Relaxed structures: amorphous Al57Zr22Hf21 oxynitride with 29% N

A learned potential made each cell by melting and quenching, and DFT then relaxed it at 0 K.

A cell of the glass, with its volume free (Al23Hf8N17O43Zr9), relaxed in r2SCAN+rVV10:
100
Lattice="10.3939 0 0 0 10.3939 0 0 0 10.3939" pbc="T T T"
N 0.409 2.381 0.056
O 5.499 9.204 0.244
O 4.846 6.768 0.354
O 1.976 5.489 0.54
O 7.853 7.817 0.575
O 9.193 0.365 0.692
Al 2.335 10.3 0.848
N 5.472 1.782 1.145
N 2.76 8.484 1.11
N 8.422 3.621 1.157
Al 9.472 2.133 1.306
Al 3.687 2.682 1.309
O 4.693 4.252 1.296
O 10.293 7.842 1.313
O 7.035 5.667 1.48
Zr 9.06 6.047 1.68
Zr 6.169 7.572 1.669
Al 9.834 9.511 1.825
Hf 6.542 3.582 1.976
O 1.034 10.271 2.147
O 3.226 1.025 2.181
Al 1.82 5.015 2.292
O 2.361 3.332 2.435
Hf 5.321 0.752 3.025
N 10.004 2.115 3.023
O 3.017 6.16 2.998
N 0.137 5.223 3.133
Zr 2.965 8.259 3.084
N 5.156 9.067 3.178
O 8.774 9.769 3.253
N 7.174 1.693 3.446
Hf 1.531 1.481 3.478
O 8.599 7.114 3.478
O 5.915 6.637 3.639
O 5.245 3.816 3.661
Al 9.51 3.747 3.761
O 7.776 4.381 3.8
O 1.171 7.887 4.004
Al 8.983 0.983 4.237
Zr 4.313 5.431 4.407
Al 10.331 6.585 4.514
Al 8.401 8.613 4.496
O 2.723 9.928 4.571
Al 7.397 6.059 4.687
O 0.26 0.357 4.838
Hf 6.536 2.892 4.909
Al 5.464 8.243 4.859
N 4.783 1.618 4.994
O 2.143 2.388 5.217
Al 1.105 9.256 5.165
O 3.922 7.377 5.305
O 7.099 7.888 5.393
N 9.744 3.037 5.459
O 9.789 8.311 5.548
O 8.931 5.889 5.628
Al 3.885 0.187 5.784
N 3.177 4.662 5.894
O 6.174 5.256 5.855
Al 3.724 2.868 5.958
O 0.946 6.006 5.979
N 8.139 0.339 6.08
Hf 1.117 3.858 6.231
O 5.239 9.508 6.201
O 7.056 2.912 6.824
O 1.395 8.976 6.916
Hf 8.957 2.234 7.134
Zr 2.828 6.758 7.074
Al 6.642 10.141 7.133
O 2.999 0.609 7.237
Zr 9.571 9.424 7.256
Zr 9.784 6.089 7.473
O 4.465 2.752 7.607
Al 6.159 5.434 7.63
O 1.804 2.961 7.898
O 10.131 0.797 8.047
N 9.837 4.087 8.017
O 4.532 6.02 8.016
O 7.603 9.041 8.119
Al 6.168 2.541 8.317
O 7.669 6.213 8.343
O 1.457 5.896 8.409
Al 2.383 9.743 8.372
O 5.947 0.761 8.508
Al 3.172 1.945 8.563
N 9.85 7.85 8.68
N 2.974 8.033 8.768
O 7.968 2.304 9.005
N 6.123 4.231 9.14
Al 8.083 7.781 9.229
Hf 1.073 4.026 9.572
Zr 8.233 4.195 9.601
N 3.378 0.502 9.774
Al 10.345 0.769 9.781
O 1.097 9.8 9.795
Hf 4.357 4.987 9.895
O 3.146 3.247 9.973
Zr 1.135 7.411 10.058
Al 5.226 0.494 10.166
O 9.881 5.557 10.234
Al 4.045 8.275 10.211

A cell of the glass, with its volume free (Al22Hf9N18O42Zr9), relaxed in r2SCAN+rVV10:
100
Lattice="10.5268 0 0 0 10.5268 0 0 0 10.5268" pbc="T T T"
O 8.238 8.127 0.13
Al 8.338 1.766 0.408
O 5.02 3.812 0.365
Zr 1.132 0.45 0.598
N 3.429 7.729 0.675
O 5.575 9.185 0.675
Hf 7.253 4.45 0.811
Hf 4.243 5.836 0.756
Al 9.779 7.184 0.893
Al 7.256 9.735 0.972
O 0.803 4.045 1.131
N 6.237 6.292 1.108
Zr 4.966 1.768 1.497
N 8.728 3.208 1.643
O 7.16 1.049 1.704
N 8.812 5.895 1.817
O 2.57 10.489 2.053
Zr 3.957 8.938 2.181
Al 2.035 4.095 2.447
Al 9.926 4.517 2.382
O 0.106 8.05 2.383
O 6.104 3.319 2.512
O 0.154 0.42 2.582
N 3.334 2.573 2.647
O 3.6 5.164 2.56
N 7.956 9.13 2.642
Zr 7.359 6.98 2.796
O 5.043 0.189 2.9
Al 9.751 9.473 3.028
O 0.915 5.455 3.115
Zr 7.802 2.557 3.349
O 0.969 2.989 3.469
Al 1.19 7.124 3.514
O 5.511 8.165 3.479
O 2.89 7.692 3.583
Hf 1.907 1.192 3.686
Zr 4.6 3.768 3.94
O 6.123 5.562 3.939
Hf 6.561 9.952 4.048
N 8.973 4.019 4.269
Hf 4.459 6.782 4.644
O 8.378 6.798 4.74
N 7.869 0.977 4.764
O 9.864 9.465 4.798
Al 10.483 3.267 4.896
O 3.14 2.344 5.188
O 6.339 3.221 5.188
O 0.847 7.339 5.298
O 0.203 1.593 5.385
N 3.706 5.015 5.405
O 2.483 10.291 5.367
O 5.313 0.524 5.545
Hf 7.558 5.09 5.51
Al 9.424 0.468 5.608
O 7.132 8.852 5.677
O 0.922 4.315 5.912
Al 3.688 0.88 6.042
Al 6.611 1.621 5.962
Al 2.58 3.749 6.102
Hf 9.116 8.106 6.185
O 6.054 6.196 6.448
N 4.081 7.821 6.35
Al 0.795 5.991 6.46
Hf 2.22 8.579 6.72
O 9.629 6.141 6.99
O 8.934 10.294 7.127
Hf 5.968 8.231 7.248
O 8.098 4.137 7.324
Zr 4.169 5.745 7.591
O 0.232 8.629 7.631
O 3.51 1.434 7.654
O 6.693 1.727 7.689
N 2.017 6.56 7.732
O 2.808 3.993 7.761
O 7.946 7.958 8.011
O 5.3 4.089 8.201
Al 6.866 3.377 8.316
Al 9.174 5.145 8.402
N 5.288 9.725 8.433
Al 3.723 0.2 8.846
N 2.692 9.207 8.808
O 0.116 4.263 8.973
N 5.31 6.991 9.031
Zr 9.038 9.456 8.957
Al 6.271 0.613 9.061
Al 1.154 8.237 9.24
Zr 3.717 3.048 9.338
Al 1.396 5.596 9.255
O 7.915 5.504 9.593
Al 4.456 8.48 9.787
O 7.434 2.942 9.908
N 7.804 0.183 9.969
N 4.782 1.258 10.035
O 2.908 5 9.967
N 0.327 6.823 10.026
Al 6.954 6.967 9.981
N 2.072 1.962 10.139
Al 0.571 3.055 10.224
O 0.188 9.496 10.174
O 10.051 1.651 10.489

A cell of the glass, with its volume free (Al23Hf8N17O43Zr9), relaxed in r2SCAN+rVV10:
100
Lattice="10.7253 0 0 0 10.7253 0 0 0 10.7253" pbc="T T T"
Al 4.257 6.94 0.237
N 5.935 6.254 0.285
O 8.278 1.02 0.407
Al 3.006 4.049 0.362
Al 10.297 6.604 0.408
Al 6.587 8.048 0.634
O 9.991 8.385 0.63
Al 4.756 1.472 0.718
O 7.258 4.065 0.727
O 3.17 0.587 0.823
O 4.845 8.55 0.828
Al 8.405 2.794 0.907
O 1.678 2.938 0.986
Al 0.139 3.857 0.997
O 3.299 5.712 1.148
N 4.49 3.249 1.216
N 2.032 8.379 1.239
N 0.26 0.336 1.301
Al 5.752 4.743 1.422
N 0.41 5.569 1.658
Al 9.245 0.744 1.892
O 5.43 0.399 1.989
N 9.983 2.695 2.144
O 7.383 7.906 2.104
Zr 3.815 9.637 2.202
Zr 0.403 9.187 2.288
O 7.748 1.956 2.571
Hf 1.985 6.566 2.584
Zr 1.247 1.604 2.774
O 9.117 10.025 2.909
Al 4.24 3.349 3.079
O 5.308 4.849 3.187
O 1.977 10.369 3.21
O 3.609 7.997 3.433
Al 7.998 8.749 3.409
Zr 6.425 0.962 3.757
N 2.704 2.648 3.908
Zr 9.18 2.946 3.989
N 0.945 7.931 3.968
O 10.619 1.267 4.227
O 7.953 4.534 4.181
O 2.653 5.423 4.181
N 5.342 2.564 4.327
O 6.763 9.659 4.263
O 8.799 7.593 4.442
O 4.26 10.581 4.362
O 0.06 4.087 4.722
Al 1.867 3.985 4.82
Al 6.248 4.205 4.76
O 8.148 1.413 5.008
Al 8.019 6.137 5.042
Hf 2.549 9.21 5.01
Zr 4.317 6.491 5.254
Al 9.572 0.516 5.477
Hf 3.806 1.545 5.55
N 6.287 6.048 5.518
Hf 10.569 7.656 5.682
Hf 5.658 9.56 5.939
N 4.071 8.346 6.047
O 9.998 9.651 5.993
O 2.235 0.303 6.102
O 9.274 5.963 6.262
O 5.577 0.789 6.397
Al 0.03 4.551 6.448
O 1.693 3.585 6.55
O 6.447 3.673 6.495
O 1.409 8.658 6.641
O 10.286 1.277 6.888
N 4.121 5.536 7.033
N 0.844 6.129 6.958
O 7.015 8.954 7.089
Al 5.981 5.273 7.345
O 3.897 2.27 7.467
Zr 0.79 10.391 7.465
O 9.839 3.946 7.823
Hf 6.007 2.343 7.977
Al 2.406 2.974 8.077
Hf 2.519 5.948 8.234
Zr 9.888 6.129 8.416
O 7.149 6.37 8.375
Al 7.505 8.11 8.443
O 9.313 8.147 8.424
N 7.749 1.425 8.459
Hf 9.611 2.072 8.643
O 1.332 1.676 8.72
O 6.199 4.157 8.916
N 2.601 4.244 9.34
O 1.79 9.673 9.285
O 10.177 10.698 9.303
O 3.354 7.336 9.52
N 0.683 6.765 9.633
Al 7.169 0.356 9.87
O 5.568 1.175 9.92
Al 9.35 9.211 9.907
Al 7.146 5.301 9.977
N 7.428 9.176 10.021
Al 1.851 8.1 10.125
O 8.876 5.901 10.279
Zr 1.47 0.592 10.433
O 9.762 3.201 10.42

A cell of the glass, with its volume free (Al23Hf8N17O41Zr8), relaxed in r2SCAN+rVV10:
97
Lattice="10.384 0 0 0 10.384 0 0 0 10.384" pbc="T T T"
O 4.045 5.355 0.047
N 0.042 5.974 0.308
Al 7.815 2.679 0.39
N 8.684 9.653 0.416
O 1.546 0.971 0.634
O 9.437 1.945 0.587
O 6.836 4.185 0.576
Al 5.103 4.075 0.686
Zr 2.041 6.271 0.795
O 8.075 6.742 0.778
O 5.653 7.511 0.912
Hf 0.656 3.01 1.341
O 5.967 10.059 1.349
O 3.364 9.753 1.359
O 2.233 4.376 1.654
Al 4.735 8.722 1.892
O 7.192 2.015 2.003
Al 6.99 7.36 2.134
Al 2.51 0.686 2.189
Al 8.76 9.877 2.192
O 5.004 4.063 2.424
Zr 9.407 5.849 2.38
Al 5.758 1.048 2.483
O 4.058 1.599 2.511
N 9.574 3.82 2.614
N 1.01 6.811 2.671
O 1.637 2.136 2.897
O 8.599 8.295 2.946
O 7.254 5.882 3.014
O 3.57 7.849 2.955
O 5.963 8.318 3.224
O 9.552 0.616 3.258
Zr 3.221 3.449 3.296
Al 1.923 8.213 3.43
O 1.701 9.966 3.428
Hf 8.325 2.402 3.641
Al 6 4.872 3.769
N 6.328 0.638 4.187
Al 0.466 0.329 4.5
Al 1.068 6.011 4.459
N 7.122 3.67 4.645
N 4.535 5.597 4.593
Al 4.035 7.298 4.618
N 9.586 6.194 4.668
Al 9.085 7.997 4.734
Al 6.291 9.246 4.66
N 1.87 4.413 4.888
O 4.249 3.015 5.039
N 2.169 7.412 5.163
O 1.133 1.559 5.64
O 8.526 1.592 5.591
Al 8.413 4.956 5.553
O 4.817 8.645 5.557
N 10.257 9.32 5.584
Al 3.574 4.571 5.738
N 7.652 8.592 5.702
Zr 5.927 2.022 5.757
Al 0.799 3.362 5.969
N 7.032 5.769 6.433
Hf 8.485 10.329 6.711
N 9.624 4.03 6.755
Zr 1.295 8.286 6.793
N 4.119 1.299 7.064
Al 2.295 1.472 7.073
O 1.997 3.217 7.32
Hf 4.706 9.735 7.307
N 6.561 0.239 7.424
O 4.171 4.72 7.397
Zr 7.228 7.421 7.427
Al 5.96 4.758 7.49
N 6.549 3.028 7.574
Al 8.438 2.923 7.74
O 2.93 8.855 7.832
O 0.239 7.109 7.913
O 9.206 1.334 8.18
O 1.543 0.535 8.38
O 8.511 8.97 8.413
Al 5.451 1.792 8.627
Zr 0.032 5.094 8.694
O 8.555 6.34 8.732
O 5.686 8.24 8.669
Hf 2.961 3.979 8.96
O 2.004 5.676 8.964
O 6.098 5.793 8.992
O 4.634 0.115 9.365
O 8.615 3.861 9.364
Zr 10.258 0.557 9.744
O 1.084 3.419 9.723
O 6.856 1.513 9.819
O 4.513 2.905 9.817
Al 4.862 6.92 9.816
Hf 2.734 9.706 9.813
Hf 6.772 9.912 9.775
Al 7.614 5.377 9.914
Hf 9.509 7.815 9.883
O 0.786 8.965 9.97
O 3.284 7.74 10.209

A cell of the glass, with its volume free (Al23Hf8N17O43Zr9), relaxed in r2SCAN+rVV10:
100
Lattice="10.4979 0 0 0 10.4979 0 0 0 10.4979" pbc="T T T"
N 7.609 2.257 0.098
O 4.312 4.824 0.132
O 1.861 5.671 0.16
Al 0.944 2.058 0.296
N 9.74 5.504 0.532
N 7.512 7.597 0.829
O 4.941 7.691 0.935
Al 2.838 4.478 1.139
Al 3.299 1.225 1.182
O 4.836 2.154 1.178
Hf 8.456 3.874 1.249
O 10 2.586 1.329
O 2.317 2.77 1.286
Hf 5.782 5.925 1.321
Al 0.695 6.253 1.393
Al 3.433 8.453 1.377
Hf 6.314 9.168 1.419
O 0.423 8.018 1.465
Al 9.122 8.352 1.503
O 0.72 0.436 1.564
O 8.474 10.109 1.558
N 3.894 10.109 1.85
Al 9.563 0.99 2.052
O 4.136 4.902 2.514
O 1.583 5.144 2.512
O 6.998 3.485 2.706
O 2.995 7.523 2.806
Zr 5.065 2.992 3.116
O 6.59 6.207 3.113
O 9.062 7.668 3.291
N 9.23 4.554 3.406
Al 4.593 0.028 3.462
O 5.985 1.208 3.485
N 6.146 9.213 3.512
O 3.537 1.635 3.636
Al 2.946 5.869 3.632
N 8.794 1.311 3.717
Al 8.259 6.102 3.712
Al 8.232 3.079 4.01
Al 7.255 0.141 4.175
Hf 0.613 4.54 4.369
Zr 2.107 8.532 4.426
O 0.377 9.654 4.424
N 1.285 6.59 4.574
Al 10.192 0.813 4.83
O 0.727 2.289 4.782
N 2.693 4.191 4.81
Zr 6.039 7.566 4.808
O 4.313 6.372 4.893
Al 9.509 8.408 4.886
O 3.753 9.817 4.893
O 5.321 3.543 5.143
O 8.296 9.592 5.223
Zr 2.687 2.258 5.389
N 7.722 6.512 5.457
O 7.914 3.302 5.711
Al 4.184 4.8 5.684
O 6.51 0.58 5.914
O 10.448 5.021 6.268
Al 4.767 10.192 6.331
Al 0.943 6.688 6.389
O 2.308 8.102 6.361
O 9.802 0.712 6.521
O 4.284 1.463 6.534
O 10.048 7.822 6.476
O 5.717 8.638 6.482
Zr 8.366 5.097 6.742
Al 8.085 0.103 6.794
Hf 6.15 2.481 6.84
O 1.958 1.683 7.373
O 3.969 4.511 7.359
N 6.761 4.264 7.85
N 7.788 1.568 8.017
Zr 10.48 2.007 7.995
O 1.582 6.305 8.012
N 7.964 9.303 8.103
N 4.096 9.85 8.077
Al 9.569 8.299 8.214
Zr 2.764 8.137 8.324
Al 3.431 1.145 8.399
O 9.372 3.82 8.459
O 0.852 8.915 8.491
O 9.055 6.537 8.574
Hf 5.92 8.856 8.575
O 4.845 7.103 8.677
Zr 5.111 5.053 8.835
O 4.945 2.182 8.86
Al 7.784 3.181 9.006
Zr 0.442 5.114 9.234
O 1.134 3.271 9.426
N 10.31 0.912 9.623
Hf 8.28 0.235 9.709
O 2.521 0.882 10.056
O 9.484 8.864 10.119
Al 8.3 6.353 10.22
N 6.197 10.286 10.173
Al 5.86 1.654 10.334
O 2.557 8.474 10.373
Hf 0.865 9.629 10.447
N 7.051 5.005 10.471

A cell of the glass, with its volume free (Al22Hf9N18O42Zr9), relaxed in r2SCAN+rVV10:
100
Lattice="10.5668 0 0 0 10.5668 0 0 0 10.5668" pbc="T T T"
O 8.061 0.497 0.301
Al 9.695 1.412 0.301
O 8.267 4.858 0.304
Al 1.236 7.018 0.27
N 3.832 1.868 0.463
Hf 4.599 6.422 0.623
O 6.811 8.86 0.621
Zr 8.946 9.043 0.579
Hf 1.987 2.867 0.762
O 10.411 10.372 0.956
O 6.726 2.794 1.307
O 8.663 7.175 1.378
Zr 3.584 10.198 1.413
O 4.592 8.215 1.522
Al 5.052 2.313 1.726
Al 7.967 5.606 1.845
O 1.266 6.888 2.005
N 9.571 1.989 2.08
O 3.621 5.405 2.133
N 6.202 6.012 2.135
O 1.964 1.181 2.209
Zr 7.669 1.167 2.263
Al 0.285 0.6 2.499
O 5.508 0.725 2.522
N 1.311 3.872 2.499
Hf 6.428 8.152 2.488
O 8.04 9.696 2.734
Al 2.005 5.499 2.837
Al 10.154 3.422 3.093
O 8.991 4.901 3.145
Al 5.022 4.924 3.177
O 2.998 9.361 3.211
N 4.587 3.086 3.35
Zr 1.393 8.26 3.623
N 0.074 9.849 3.692
Hf 2.283 2.429 4.043
O 7.759 7.535 4.04
Al 5.522 1.682 4.193
O 5.45 8.611 4.236
Al 8.982 9.104 4.207
O 7.328 1.875 4.267
Al 8.937 6.106 4.513
O 2.063 6.261 4.451
N 0.195 2.429 4.571
O 10.029 7.556 4.616
O 5.036 5.729 4.721
O 2.373 0.687 5.007
Zr 3.786 9.541 5.33
N 4.976 0.652 5.511
O 10.206 5.272 5.556
Hf 6.279 7.3 5.592
N 1.799 8.671 5.615
O 8.906 10.453 5.604
N 2.5 3.686 5.652
O 7.672 5.687 5.742
Al 8.212 1.595 5.809
Zr 0.604 10.405 5.79
Al 0.398 3.729 5.883
Zr 3.478 5.521 6.04
Hf 0.552 7.105 6.439
O 4.415 7.621 6.469
O 9.082 3.118 6.631
O 7.334 8.472 6.757
Al 8.608 4.889 6.996
Al 2.32 2.595 7.133
O 10.298 8.799 7.129
O 7.165 1.465 7.19
N 1.155 1.034 7.414
O 4.773 4.893 7.428
Zr 5.197 0.844 7.485
N 2.163 6.406 7.604
Al 8.672 9.282 7.594
N 3.636 9.9 7.639
N 0.9 3.734 7.727
O 9.686 6.144 7.782
N 3.663 2.067 8.207
Hf 10.275 2.171 8.304
O 9.053 0.261 8.447
Zr 3.499 7.966 8.422
O 7.535 4.995 8.479
Al 5.836 5.501 8.624
Al 1.679 5.011 8.815
O 6.335 10.225 8.852
Hf 2.453 0.495 8.983
Al 7.507 1.071 9.049
N 5.37 7.199 9.24
O 8.248 8.229 9.189
O 6.133 2.322 9.34
Al 6.502 8.613 9.477
Al 4.407 3.041 9.585
O 8.664 2.518 9.662
Hf 9.197 6.304 9.691
O 2.829 4.091 9.885
N 0.763 1.876 10.066
O 5.454 4.569 10.142
O 0.501 5.512 10.1
Al 7.188 3.563 10.207
O 2.85 6.835 10.218
O 10.465 7.937 10.222
N 2.788 9.53 10.326
